Relaxed point defects in MgHgZn2S4 (I-42m)

Each is one defect in a periodic cell, named by the atoms that it adds and removes. Nearby atoms may have rearranged, and its site needn't be the most stable one. Unless it was free, the lattice is the bulk crystal's, which may come from another functional.

One interstitial Ni atom (Hg6Mg6NiS24Zn12, charge +3, atomic moments summing to 2.5 μB), loosely relaxed in HSE06:
49
Lattice="2.7721 -8.3163 -5.6687 2.7721 8.3163 -5.6687 8.3163 -2.7721 5.6687" pbc="T T T"
Zn 5.78 -2.82 -8.501
Zn 8.33 -0.041 -8.514
S 4.053 -4.057 -7.316
S 7.003 -1.423 -7.185
S 4.167 1.429 -7.178
Mg 8.312 -2.765 -5.674
Mg 8.303 2.744 -5.687
Mg 2.837 2.75 -5.666
Hg 5.577 -0.001 -5.639
Hg 5.712 -5.851 -5.463
Mg 2.805 -2.779 -5.549
S 6.936 -4.096 -4.189
S 9.672 -1.437 -4.201
S 4.184 4.106 -4.201
S 4.036 -7.058 -4.12
S 12.455 -4.209 -4.088
S 4.147 -1.424 -4.122
S 7.013 1.415 -4.139
Ni 11.097 -5.565 -2.985
Zn 8.365 -0.019 -2.903
Zn 5.577 2.763 -2.909
Zn 2.783 -5.531 -2.819
Zn 8.122 -5.513 -2.815
Zn 5.517 -2.791 -2.825
Zn 11.088 -2.574 -2.819
Zn 2.773 -0.059 -2.826
S 9.838 -4.3 -1.641
S 6.939 -1.359 -1.586
S 9.839 1.25 -1.574
S 4.212 1.358 -1.587
S 6.829 4.255 -1.582
S 9.721 -9.798 -1.523
S 6.86 -6.915 -1.539
S 4.232 -4.228 -1.54
S 1.352 -1.374 -1.527
Hg 8.338 2.758 -0.428
Mg 5.56 -0.016 -0.126
Hg 8.341 -8.276 -0.019
Hg 2.875 -2.741 -0.026
Hg 8.077 -2.607 0.195
S 9.768 -6.911 1.524
S 6.87 -4.27 1.545
S 9.811 -1.386 1.491
S 4.283 -1.269 1.486
S 6.966 1.393 1.579
Zn 8.37 -5.561 2.818
Zn 5.534 -2.767 2.787
Zn 8.359 -0.226 2.851
Mg 8.333 -2.804 5.599

One interstitial Ni atom (Hg6Mg6NiS24Zn12, charge +2, atomic moments summing to 1.8 μB), relaxed in HSE06:
49
Lattice="2.7721 -8.3163 -5.6687 2.7721 8.3163 -5.6687 8.3163 -2.7721 5.6687" pbc="T T T"
Zn 5.728 -2.827 -8.491
Zn 8.327 -0.034 -8.519
S 4.077 -4.09 -7.284
S 7.009 -1.433 -7.191
S 4.165 1.443 -7.184
Mg 8.337 -2.764 -5.682
Hg 5.572 -0.012 -5.659
Mg 8.305 2.745 -5.693
Mg 2.823 2.758 -5.675
Mg 2.797 -2.782 -5.612
Hg 5.714 -5.776 -5.512
S 6.966 -4.081 -4.178
S 9.678 -1.431 -4.188
S 4.166 4.091 -4.184
S 4.071 -7.024 -4.137
S 12.531 -4.135 -4.11
S 4.135 -1.436 -4.143
S 7.008 1.415 -4.149
Ni 11.095 -5.565 -3.029
Zn 8.357 -0.013 -2.895
Zn 5.574 2.751 -2.893
Zn 2.787 -5.528 -2.834
Zn 8.17 -5.511 -2.805
Zn 5.521 -2.783 -2.836
Zn 11.087 -2.611 -2.805
Zn 2.774 -0.058 -2.843
S 9.812 -4.26 -1.607
S 6.92 -1.349 -1.582
S 4.216 1.331 -1.584
S 9.814 1.274 -1.566
S 6.851 4.221 -1.569
S 9.733 -9.805 -1.526
S 6.866 -6.912 -1.54
S 4.228 -4.22 -1.542
S 1.353 -1.368 -1.531
Hg 8.343 2.756 -0.283
Mg 5.546 -0.031 -0.082
Hg 8.351 -8.289 -0.023
Hg 2.834 -2.765 -0.021
Mg 0.027 -0.025 -0.045
Hg 8.122 -2.634 0.152
S 9.77 -6.898 1.516
S 6.872 -4.267 1.536
S 9.805 -1.376 1.491
S 4.247 -1.316 1.494
S 6.892 1.321 1.541
Zn 8.362 -5.561 2.822
Zn 5.535 -2.782 2.8
Zn 8.355 -0.187 2.854

One interstitial Ni atom (Hg6Mg6NiS24Zn12, charge +1, atomic moments summing to 1 μB), loosely relaxed in HSE06:
49
Lattice="2.7721 -8.3163 -5.6687 2.7721 8.3163 -5.6687 8.3163 -2.7721 5.6687" pbc="T T T"
Zn 5.617 -2.823 -8.466
Zn 8.331 -0.041 -8.506
S 4.13 -4.154 -7.193
S 7.019 -1.465 -7.176
S 4.166 1.457 -7.162
Mg 2.818 -2.787 -5.667
Hg 5.581 -0.033 -5.667
Mg 2.793 8.259 -5.672
Hg 5.546 -5.627 -5.632
Mg 8.344 -2.795 -5.647
Mg 2.816 2.764 -5.643
S 6.984 -4.134 -4.159
S 9.695 -1.436 -4.174
S 4.144 4.106 -4.153
S 4.102 -7.037 -4.13
S 12.552 -4.123 -4.069
S 4.14 -1.451 -4.15
S 7.01 1.423 -4.148
Ni 10.785 -5.379 -3.346
Zn 5.558 -2.795 -2.859
Zn 8.353 -0.019 -2.896
Zn 5.545 2.729 -2.878
Zn 2.807 -5.548 -2.835
Zn 8.213 -5.532 -2.782
Zn 11.118 -2.641 -2.797
Zn 2.8 -0.047 -2.833
S 6.915 -1.346 -1.578
S 9.828 1.276 -1.573
S 6.849 4.234 -1.593
S 9.77 -9.818 -1.515
S 6.886 -6.927 -1.515
S 4.245 -4.219 -1.54
S 9.792 -4.209 -1.533
S 1.364 -1.368 -1.526
S 4.212 1.328 -1.549
Hg 8.345 2.766 -0.313
Mg 5.533 -0.033 -0.077
Hg 8.392 -8.312 -0.014
Mg 5.554 -5.565 -0.016
Hg 2.824 -2.795 -0.007
Hg 8.218 -2.669 0.082
S 9.8 -6.891 1.519
S 6.9 -4.246 1.518
S 9.804 -1.372 1.523
S 4.243 -1.334 1.504
S 6.893 1.228 1.537
Zn 8.374 -5.55 2.81
Zn 5.563 -2.77 2.798
Zn 8.36 -0.108 2.869

One interstitial Ni atom (Hg6Mg6NiS24Zn12), loosely relaxed in HSE06:
49
Lattice="2.7721 -8.3163 -5.6687 2.7721 8.3163 -5.6687 8.3163 -2.7721 5.6687" pbc="T T T"
Zn 5.668 -2.835 -8.463
Zn 8.323 -0.009 -8.489
Zn 5.533 2.768 -8.496
S 4.126 -4.117 -7.189
S 7.031 -1.451 -7.152
S 4.084 1.484 -7.156
Mg 2.8 -2.769 -5.663
Mg 8.349 -2.817 -5.659
Hg 5.518 -0.004 -5.713
Mg 8.312 2.773 -5.662
Hg 5.562 -5.607 -5.609
Mg 2.774 8.22 -5.641
S 9.691 -1.492 -4.156
S 6.987 1.398 -4.177
S 4.135 4.09 -4.188
S 4.086 -7.015 -4.128
S 7 -4.131 -4.13
S 4.134 -1.445 -4.131
S 12.618 -4.105 -3.964
Ni 11.387 -5.88 -3.645
Zn 8.343 -0.042 -2.896
Zn 5.529 2.713 -2.918
Zn 8.307 -5.544 -2.774
Zn 5.573 -2.77 -2.831
Zn 11.104 -2.764 -2.781
Zn 2.794 -0.018 -2.826
S 6.79 4.297 -1.718
S 9.745 1.326 -1.632
S 9.762 -9.825 -1.472
S 6.865 -6.894 -1.496
S 4.228 -4.218 -1.546
S 9.753 -4.2 -1.486
S 1.35 -1.361 -1.538
S 6.921 -1.34 -1.538
S 4.225 1.336 -1.529
Hg 8.175 2.899 -0.29
Hg 8.33 -8.323 -0.002
Hg 2.826 -2.764 -0.009
Hg 8.329 -2.763 0.026
Mg 5.622 0.03 -0.027
Mg 11.009 0.067 -0.007
S 9.779 -6.885 1.503
S 6.885 -4.205 1.518
S 9.788 -1.353 1.538
S 4.234 -1.276 1.483
S 6.841 1.23 1.701
Zn 8.334 -5.558 2.804
Zn 5.576 -2.711 2.766
Zn 8.356 -0.109 2.893

One interstitial Ni atom (Hg6Mg6NiS24Zn12, charge +4, atomic moments summing to 3.2 μB), loosely relaxed in HSE06:
49
Lattice="2.7721 -8.3163 -5.6687 2.7721 8.3163 -5.6687 8.3163 -2.7721 5.6687" pbc="T T T"
Zn 5.76 -2.815 -8.483
Zn 8.314 -0.034 -8.492
Zn 5.538 2.768 -8.471
S 4.053 -4.06 -7.286
S 6.992 -1.416 -7.172
S 4.163 1.424 -7.153
Mg 2.783 8.284 -5.675
Mg 8.298 -2.76 -5.641
Hg 5.575 -0.001 -5.599
Mg 2.826 2.749 -5.634
Mg 8.292 2.749 -5.604
Mg 2.797 -2.774 -5.517
Hg 5.72 -5.825 -5.445
S 9.67 -1.427 -4.18
S 4.185 4.11 -4.181
S 4.046 -7.037 -4.1
S 12.438 -4.211 -4.057
S 6.918 -4.082 -4.147
S 4.128 -1.417 -4.095
S 6.994 1.408 -4.101
Ni 11.082 -5.559 -2.933
Zn 8.354 -0.026 -2.867
Zn 5.565 2.761 -2.864
Zn 8.123 -5.502 -2.8
Zn 5.51 -2.759 -2.802
Zn 11.075 -2.574 -2.79
Zn 2.776 -0.037 -2.801
Zn 11.121 2.74 -2.813
Zn 8.305 5.531 -2.845
S 9.819 -4.283 -1.603
S 6.819 4.258 -1.556
S 9.721 -9.802 -1.495
S 6.839 -6.897 -1.511
S 4.214 -4.227 -1.52
S 1.352 -1.377 -1.504
S 6.925 -1.354 -1.549
S 9.822 1.249 -1.545
S 4.202 1.363 -1.549
Hg 8.333 2.768 -0.378
Mg 5.555 -0.005 -0.097
Hg 8.334 -8.283 0.01
Hg 2.859 -2.729 0.034
Hg 8.074 -2.587 0.224
S 9.748 -6.914 1.548
S 9.804 -1.38 1.529
S 4.28 -1.276 1.52
S 6.888 -4.258 1.576
S 6.955 1.404 1.609
Zn 8.348 -0.208 2.867

One interstitial Ni atom (Hg6Mg6NiS24Zn12, charge -2), relaxed in HSE06:
49
Lattice="2.7721 -8.3163 -5.6687 2.7721 8.3163 -5.6687 8.3163 -2.7721 5.6687" pbc="T T T"
Zn 5.766 -2.788 -8.463
Zn 5.563 2.682 -8.464
Zn 8.355 -0.079 -8.409
S 3.813 -3.848 -7.739
S 4.034 1.493 -7.089
S 7.062 -1.505 -7.013
Hg 5.462 -0.045 -5.702
Mg 3.044 -2.967 -5.582
Mg 8.425 -2.931 -5.602
Hg 11.132 -0.037 -5.562
Mg 8.331 2.744 -5.65
Mg 2.82 8.193 -5.603
Hg 4.975 -4.91 -5.187
S 4.081 4.118 -4.293
S 6.966 1.395 -4.182
S 9.708 -1.522 -4.088
S 12.632 -4.107 -3.957
S 4.169 -1.44 -4.028
S 4.032 -7.229 -3.94
Ni 11.257 -5.79 -3.914
S 7.294 -4.109 -3.883
Zn 5.39 2.659 -2.98
Zn 8.344 -0.021 -2.876
Zn 5.685 -2.807 -2.827
Zn 2.874 0.058 -2.754
Zn 11.106 2.74 -2.833
Zn 11.119 -2.833 -2.712
Zn 8.497 -5.598 -2.636
S 6.572 4.488 -2.052
S 9.639 1.424 -1.606
S 4.263 -4.238 -1.527
S 1.37 -1.345 -1.55
S 6.884 -1.257 -1.484
S 4.076 1.551 -1.459
S 9.74 -9.905 -1.425
S 6.925 -6.949 -1.426
S 9.893 -4.26 -1.287
Hg 7.81 3.218 -0.39
Hg 8.334 -2.746 -0.056
Mg 5.503 0.206 -0.097
Hg 2.858 -2.758 -0.027
Mg 10.888 0.111 -0.033
S 4.253 -1.225 1.43
S 6.916 -4.208 1.5
S 9.798 -1.397 1.529
S 9.804 -6.91 1.574
S 6.823 1.119 1.716
Zn 5.601 -2.684 2.681
Zn 8.319 -0.254 2.887

One interstitial Ni atom (Hg6Mg6NiS24Zn12, charge -1, atomic moments summing to 0.7 μB), relaxed in HSE06:
49
Lattice="2.7721 -8.3163 -5.6687 2.7721 8.3163 -5.6687 8.3163 -2.7721 5.6687" pbc="T T T"
Zn 5.742 -2.812 -8.454
Zn 8.334 -0.033 -8.452
Zn 5.556 2.725 -8.465
S 3.964 -3.979 -7.431
S 7.077 -1.487 -7.078
S 4.06 1.488 -7.114
Mg 2.841 -2.816 -5.661
Hg 5.521 -0.024 -5.733
Hg 5.425 -5.458 -5.638
Mg 8.398 -2.891 -5.617
Hg 11.129 -0.016 -5.622
Mg 2.807 8.198 -5.599
S 7.014 1.385 -4.213
S 4.114 4.093 -4.237
S 4.161 -1.483 -4.144
S 9.722 -1.515 -4.136
S 4.05 -7.109 -4.018
S 7.098 -4.109 -4.02
S 12.649 -4.115 -3.927
Ni 11.313 -5.823 -3.738
Zn 5.501 2.67 -2.974
Zn 8.366 -0.036 -2.907
Zn 5.614 -2.771 -2.827
Zn 2.842 -0.023 -2.844
Zn 8.338 -5.563 -2.727
Zn 11.115 -2.796 -2.747
S 6.695 4.358 -1.87
S 1.368 -1.349 -1.55
S 4.243 1.336 -1.58
S 9.729 1.359 -1.645
S 6.891 -6.923 -1.454
S 4.244 -4.209 -1.536
S 6.912 -1.285 -1.527
S 9.746 -9.894 -1.429
S 9.779 -4.209 -1.424
Hg 8.041 3.013 -0.337
Mg 5.561 -5.536 0.001
Hg 2.832 -2.756 -0.01
Hg 8.318 -2.729 -0.011
Mg 5.598 0.099 -0.043
Mg 10.956 0.084 -0.017
S 9.819 -6.903 1.534
S 6.907 -4.197 1.506
S 9.791 -1.371 1.546
S 4.243 -1.251 1.465
S 6.828 1.166 1.751
Zn 5.574 -2.705 2.734
Zn 8.349 -5.559 2.806
Zn 8.314 -0.208 2.914
